Relaxed structures from a DFT study of Sn on In's site next to interstitial F in In2O3 (Ia-3); on the In site with 6 O at 2.18 Å

They can include metastable forms, forms that only their symmetry keeps from distorting, and reference structures, such as a clean host or a free molecule. Many lattices were held, and may come from another functional. Learned potentials proposed many of the starting structures, and made any amorphous part.

A supercell with the defect (1 F, 63 In, 96 O and 1 Sn atoms), relaxed in r2SCAN:
161
Lattice="0 -10.157 -10.157 0 -10.157 10.157 -10.157 0 10.157" pbc="T T T"
In -2.215 -10.149 -7.622
In -0.004 -7.614 -7.283
O -1.066 -11.599 -6.431
O -1.412 -8.834 -6.049
In -2.553 -12.356 -5.087
O -1.387 -13.954 -4.163
O -3.65 -8.826 -4.109
O -4.102 -11.591 -3.738
O -1.328 -11.165 -3.665
O -0.968 -6.507 -3.739
In -2.211 -15.228 -2.525
In -2.868 -10.167 -2.545
In -2.199 -5.083 -2.538
In -5.086 -12.688 -2.193
O -3.748 -14.261 -1.42
O -0.979 -13.812 -1.362
O -6.412 -11.12 -1.427
O -1.336 -9.195 -1.429
O -4.105 -8.739 -1.343
O -0.97 -3.657 -1.344
O -1.423 -16.571 -0.999
O -3.655 -11.495 -0.967
O -1.418 -6.425 -0.969
In -5.095 -15.22 0.017
In -2.546 -13.033 0.005
In -7.632 -12.329 -0.016
In -5.088 -10.156 0.015
In -2.545 -7.961 -0.007
In -5.079 -5.08 0
In -0.007 -5.066 0.01
In -2.533 -2.88 0.008
O -3.661 -16.564 0.965
O -1.42 -11.502 0.965
O -6.502 -8.82 0.983
O -3.65 -6.419 0.978
O -1.423 -1.329 0.965
O -8.798 -11.023 1.237
O -0.992 -18.868 1.324
O -0.967 -8.729 1.336
O -4.118 -3.651 1.342
O -1.344 -14.269 1.413
O -4.11 -13.805 1.35
O -6.054 -11.588 1.367
O -3.73 -9.188 1.422
O -6.417 -6.046 1.425
O -1.348 -4.107 1.426
In -5.088 -7.631 2.2
In -2.883 -15.236 2.543
In -2.181 -10.158 2.528
In -2.886 -5.065 2.536
In -7.304 -10.214 2.58
In -5.054 -12.679 2.901
In -0.004 -7.639 2.885
In -5.086 -2.536 2.88
F -8.655 -11.715 3.575
O -8.807 -9.111 3.639
O -3.774 -0.962 3.643
O -4.115 -16.658 3.739
O -1.344 -16.206 3.652
O -6.478 -14.258 3.658
O -9.375 -14.042 3.731
O -0.942 -11.579 3.734
O -3.67 -11.113 3.661
O -4.1 -6.504 3.735
O -1.336 -6.018 3.715
O -6.415 -4.11 3.653
O -6.043 -8.738 3.75
O -3.662 -13.9 4.116
O -1.421 -8.799 4.108
O -8.724 -6.396 4.113
O -3.656 -3.743 4.117
O -6.305 -11.514 4.208
In -7.628 -12.996 5.036
In -10.093 -10.228 5.014
In -2.533 -17.447 5.075
In -5.094 -15.232 5.077
In -2.527 -12.353 5.077
In -5.026 -10.131 5.097
In -7.614 -7.951 5.079
In -2.559 -7.287 5.075
In -10.155 -5.082 5.075
In -5.081 -5.078 5.08
Sn -0.021 -5.12 5.091
In -7.618 -2.887 5.072
In -5.08 -0.003 5.077
O -6.504 -16.587 6.043
O -1.426 -13.902 6.041
O -3.63 -8.81 6.076
O -6.493 -6.412 6.058
O -8.706 -11.534 6.153
O -8.86 -14.342 6.426
O -6.08 -13.816 6.423
O -4.077 -11.59 6.443
O -9.186 -8.761 6.406
O -0.914 -6.469 6.389
O -6.045 -3.653 6.423
O -6.413 -19.354 6.508
O -3.739 -16.207 6.497
O -1.33 -11.123 6.497
O -6.405 -9.17 6.521
O -3.715 -6.054 6.504
O -8.814 -4.116 6.501
In -5.07 -17.779 7.278
In -10.148 -12.692 7.292
In -0.001 -12.705 7.257
In -5.081 -7.615 7.295
In -7.269 -15.24 7.607
In -2.872 -10.173 7.632
In -7.947 -10.149 7.633
In -7.279 -5.073 7.625
In -10.154 -7.627 7.947
In -10.13 -17.767 7.96
In -5.08 -12.699 7.956
O -8.813 -16.18 8.725
O -3.74 -14.266 8.733
O -6.411 -11.126 8.738
O -1.342 -9.159 8.706
O -8.819 -6.044 8.75
O -6.046 -16.663 8.814
O -4.106 -8.73 8.825
O -6.048 -6.493 8.83
O -9.2 -1.423 8.756
O -9.189 -11.593 8.851
O -8.72 -18.949 9.152
O -6.51 -13.898 9.183
O -3.651 -11.497 9.203
O -8.732 -8.811 9.19
O -6.515 -3.729 9.194
In -0.022 -10.136 10.108
In -7.609 -17.443 10.163
In -10.154 -15.234 10.156
In -7.613 -12.355 10.163
In -10.154 -10.159 10.158
In -5.078 -10.157 10.161
In -2.546 -7.946 10.155
In -7.622 -7.273 10.163
O -8.733 -13.897 11.125
O -6.51 -8.813 11.129
O -8.739 -3.707 11.156
O -9.19 -16.66 11.486
O -6.052 -11.581 11.497
O -9.196 -6.503 11.526
O -8.816 -11.122 11.591
O -3.752 -9.177 11.584
O -6.434 -6.046 11.598
In -10.149 -12.697 12.351
In -5.083 -7.615 12.357
In -10.127 -2.487 12.366
In -7.959 -15.238 12.695
In -7.275 -10.158 12.697
In -7.99 -5.089 12.702
O -8.812 -9.179 13.805
O -9.188 -13.811 13.891
O -6.054 -8.725 13.9
O -6.511 -11.496 14.265
O -8.804 -6.445 14.361
In -10.15 -10.164 15.23
In -7.613 -7.983 15.252
O -8.722 -11.498 16.179
O -9.196 -8.737 16.568
In -7.962 -10.167 17.765
